Relaxed point defects in TiCoGa5 (P4/mbm)

Each is one defect in a periodic cell, named by the atoms that it adds and removes. Nearby atoms may have rearranged, and its site needn't be the most stable one. Unless it was free, the lattice is the bulk crystal's, which may come from another functional.

One interstitial H atom (Co4Ga20HTi4), relaxed in r2SCAN with the lattice free:
29
Lattice="-0.4794 0.3749 5.6327 8.5434 0.0384 4.8277 -0.8247 9.1913 6.2468" pbc="T T T"
Ga 4.001 0.203 3.854
Ga 1.706 4.264 4.442
Ga -0.094 2.234 4.474
Ti 2.299 1.811 5.386
Ti 1.206 6.517 6.144
Ga 6.652 0.433 6.587
Ga 4.57 2.612 6.837
Ga 2.086 4.099 7.044
Ga 0.046 2.19 7.192
Co 6.998 2.758 7.326
Ga 3.701 6.045 7.348
Ga -0.383 4.822 7.452
Ga 0.939 8.607 7.705
Co 2.476 1.862 7.812
Co 4.791 7.797 8.97
Ga 6.251 0.991 9.1
Ga 7.606 4.763 9.075
Co 0.236 6.823 9.379
Ga 3.572 3.446 9.474
H 5.03 2.227 9.617
Ga 7.178 7.315 9.586
Ga 5.127 5.484 9.681
Ga 2.65 6.817 9.699
Ga 0.411 9.176 10.134
Ti 6.187 3.177 10.582
Ti 4.85 7.706 11.367
Ga 5.475 5.288 12.318
Ga 7.3 7.353 12.253
Ga 3.014 9.16 12.846
